Relaxed surfaces of LaCuO3 (Im-3)

Miller indices refer to the conventional cell with roughly a = 7.7 Å. A slab's termination, or an adsorbate's site, needn't be the most stable one. Unless it was free, the lattice is the bulk crystal's, which may come from another functional.

A (110) slab (16 Cu, 16 La and 48 O atoms), relaxed in r2SCAN with the first 32 atoms held:
80
Lattice="7.6973 0 0 0 10.8857 0 0 0 26.3526" pbc="T T F"
Cu 1.924 0 11.812
Cu 5.773 0 11.812
O 3.849 0.173 11.804
La 0 2.721 11.812
La 3.849 2.721 11.812
O 3.849 5.27 11.819
Cu 1.924 5.443 11.812
Cu 5.773 5.443 11.812
O 0 5.616 11.804
La 0 8.164 11.812
La 3.849 8.164 11.812
O 0 10.713 11.819
O 1.797 1.444 13.09
O 5.901 1.444 13.09
O 2.052 6.886 13.09
O 5.645 6.886 13.09
O 1.807 4.172 13.263
O 5.89 4.172 13.263
O 2.041 9.615 13.263
O 5.656 9.615 13.263
O 3.849 2.729 14.36
O 0 8.172 14.36
La 0 0 14.533
La 3.849 0 14.533
Cu 1.924 2.721 14.533
Cu 5.773 2.721 14.533
La 0 5.443 14.533
La 3.849 5.443 14.533
Cu 1.924 8.164 14.533
Cu 5.773 8.164 14.533
O 0 2.714 14.706
O 3.849 8.157 14.706
O 1.923 4.311 8.068
O 5.774 4.311 8.068
O 1.926 9.753 8.068
O 5.772 9.753 8.068
Cu 1.913 2.741 9.04
Cu 5.784 2.741 9.04
Cu 1.936 8.184 9.04
Cu 5.762 8.184 9.04
La 3.849 5.222 9.131
La 0 5.256 9.146
La 0 10.665 9.131
La 3.849 10.699 9.146
O 3.849 2.641 9.195
O 0 2.685 9.169
O 0 8.084 9.195
O 3.849 8.128 9.169
O 1.873 1.207 10.14
O 5.824 1.207 10.14
O 1.976 6.65 10.14
O 5.722 6.65 10.14
O 1.871 3.955 10.683
O 5.826 3.955 10.683
O 1.977 9.397 10.683
O 5.72 9.397 10.683
O 2.005 1.231 15.66
O 5.693 1.231 15.66
O 1.844 6.674 15.66
O 5.853 6.674 15.66
O 2.014 3.929 16.206
O 5.683 3.929 16.206
O 1.835 9.371 16.206
O 5.863 9.371 16.206
O 0 0.054 17.126
O 3.849 5.497 17.126
La 3.849 2.463 17.21
La 0 2.569 17.239
O 0 5.295 17.184
La 0 7.906 17.21
La 3.849 8.012 17.239
O 3.849 10.737 17.184
Cu 1.906 0.018 17.302
Cu 5.791 0.018 17.302
Cu 1.943 5.461 17.302
Cu 5.755 5.461 17.302
O 1.93 1.581 18.285
O 5.768 1.581 18.285
O 1.919 7.024 18.285
O 5.778 7.024 18.285

A (111) slab (24 Cu, 24 La and 72 O atoms, net moment 3.3 μB), relaxed in r2SCAN with the first 60 atoms held:
120
Lattice="10.8857 0 0 5.4428 9.4273 0 0 0 30.0832" pbc="T T F"
O 9.615 3.884 12.123
O 13.6 6.385 12.123
O 9.442 8.585 12.123
La 2.721 1.571 12.264
O 5.27 1.576 12.258
La 8.164 1.571 12.264
O 11.059 1.567 12.27
O 6.886 3.776 12.258
O 4.172 4.076 12.258
La 5.443 6.285 12.264
La 10.886 6.285 12.264
O 6.713 8.494 12.27
O 14.885 8.794 12.27
O 12.329 3.984 12.405
O 8.172 6.185 12.405
O 12.156 8.685 12.405
Cu 5.443 3.142 13.375
Cu 10.886 3.142 13.375
Cu 8.164 7.856 13.375
Cu 13.607 7.856 13.375
O 2.714 0.1 14.345
O 9.442 2.3 14.345
O 4.172 7.027 14.345
La 0 0 14.486
La 5.443 0 14.486
O 6.713 2.209 14.492
O 3.999 2.509 14.492
La 2.721 4.714 14.486
O 5.616 4.709 14.492
La 8.164 4.714 14.486
O 10.713 4.718 14.48
O 12.329 6.918 14.48
O 9.615 7.218 14.48
O 12.156 2.4 14.627
O 6.886 7.127 14.627
O 13.615 9.327 14.627
Cu 2.721 1.571 15.597
Cu 8.164 1.571 15.597
Cu 5.443 6.285 15.597
Cu 10.886 6.285 15.597
O 4.172 0.742 16.567
O 8.157 3.242 16.567
O 3.999 5.443 16.567
O 1.444 0.634 16.702
O 9.615 0.933 16.702
La 5.443 3.142 16.708
La 10.886 3.142 16.708
O 12.156 5.351 16.714
O 9.442 5.651 16.714
O 5.27 7.86 16.702
La 8.164 7.856 16.708
O 11.059 7.852 16.714
La 13.607 7.856 16.708
O 6.886 0.842 16.849
O 2.729 3.042 16.849
O 6.713 5.543 16.849
Cu 0 0 17.819
Cu 5.443 0 17.819
Cu 2.721 4.714 17.819
Cu 8.164 4.714 17.819
La 0 0 8.105
O 11.917 2.095 8.139
O 6.742 7.486 8.139
O 13.998 9.273 8.139
Cu 8.205 1.391 9.075
Cu 2.545 1.626 9.075
Cu 5.579 6.411 9.075
O 4.128 1.073 9.826
O 7.893 3.039 9.826
O 4.308 5.316 9.826
La 10.988 3.461 10.005
La 8.389 7.608 10.005
La 13.28 7.786 10.005
O 1.583 0.34 10.07
O 9.8 1.201 10.07
O 9.543 5.475 10.136
O 12.258 5.527 10.136
O 4.946 7.886 10.07
O 10.855 7.852 10.136
O 6.869 0.726 10.238
O 2.637 3.115 10.238
La 5.443 3.142 10.219
O 6.822 5.586 10.238
Cu 5.368 0.014 11.102
Cu 8.189 4.642 11.102
Cu 2.771 4.771 11.102
Cu 0 0 11.163
O 9.663 4.105 18.742
La 10.886 6.285 18.729
O 13.385 6.316 18.742
O 9.609 8.434 18.742
O 10.996 1.742 18.836
O 6.896 8.461 18.836
O 14.765 8.652 18.836
O 5.143 1.573 18.882
O 6.952 3.667 18.882
O 4.233 4.187 18.882
La 2.595 1.535 18.971
La 8.259 1.48 18.971
La 5.475 6.413 18.971
O 12.431 3.86 19.4
O 8.013 6.159 19.4
O 12.214 8.836 19.4
Cu 5.443 3.142 20.011
Cu 10.869 3.126 20.144
Cu 13.629 7.85 20.144
Cu 8.159 7.878 20.144
O 2.858 0.116 20.842
O 9.356 2.417 20.842
O 4.114 6.894 20.842
O 6.75 2.146 21.012
O 3.926 2.509 21.012
O 5.652 4.773 21.012
La 5.163 0.297 21.053
La 8.047 4.323 21.053
La 3.118 4.807 21.053
O 10.725 4.498 21.455
O 12.513 7.039 21.455
O 9.419 7.318 21.455
Cu 10.886 6.285 21.659

A (100) slab (16 Cu, 16 La and 48 O atoms), relaxed in r2SCAN with the first 28 atoms held:
80
Lattice="7.6973 0 0 0 7.6973 0 0 0 31.0347" pbc="T T F"
La 0 0 13.721
La 3.849 0 13.721
O 1.807 2.052 13.721
O 5.89 2.052 13.721
La 0 3.849 13.721
La 3.849 3.849 13.721
O 1.807 5.645 13.721
O 5.89 5.645 13.721
O 1.797 0 15.528
O 5.901 0 15.528
O 3.849 1.807 15.517
O 3.849 5.89 15.517
Cu 1.924 1.924 15.645
Cu 5.773 1.924 15.645
Cu 1.924 5.773 15.645
Cu 5.773 5.773 15.645
O 0 2.041 15.773
O 2.052 3.849 15.762
O 5.645 3.849 15.762
O 0 5.656 15.773
La 0 0 17.569
La 3.849 0 17.569
O 2.041 1.797 17.569
O 5.656 1.797 17.569
La 0 3.849 17.569
La 3.849 3.849 17.569
O 2.041 5.901 17.569
O 5.656 5.901 17.569
Cu 1.936 5.811 7.901
Cu 5.76 5.811 7.9
Cu 1.808 1.939 8.001
Cu 5.888 1.939 7.999
O 2.054 0.083 8.065
O 5.643 0.083 8.063
O 1.985 3.819 8.094
O 5.712 3.819 8.093
O 0 5.848 8.091
O 3.848 5.785 8.14
O -0.001 1.908 8.255
La 7.696 3.96 9.728
La 3.848 3.964 9.811
La 0 7.647 9.787
La 3.849 7.636 9.827
O 2.256 1.916 9.87
O 5.44 1.916 9.869
O 1.894 5.834 9.954
O 5.804 5.834 9.954
O 0 2.169 11.604
Cu 1.94 1.954 11.78
Cu 5.757 1.954 11.78
O 2.165 3.873 11.77
O 5.532 3.873 11.769
O 0 5.563 11.783
Cu 1.908 5.777 11.82
Cu 5.789 5.777 11.82
O 3.849 5.987 11.849
O 1.717 0.012 11.883
O 5.98 0.012 11.883
O 3.849 1.752 12.03
O 0 2.085 19.262
O 0 5.573 19.394
Cu 1.902 1.903 19.522
Cu 5.796 1.903 19.522
O 2.096 3.831 19.454
O 5.601 3.831 19.454
Cu 1.943 5.766 19.545
Cu 5.754 5.766 19.545
O 3.849 5.996 19.459
O 1.651 7.686 19.576
O 6.046 7.686 19.576
O 3.849 1.592 19.792
La 0 3.906 21.165
La 0 0.082 21.279
O 1.533 2.071 21.465
O 6.164 2.071 21.465
La 3.849 7.316 21.512
La 3.849 3.125 21.627
O 1.795 5.814 21.585
O 5.903 5.814 21.585
O 3.849 1.364 22.83
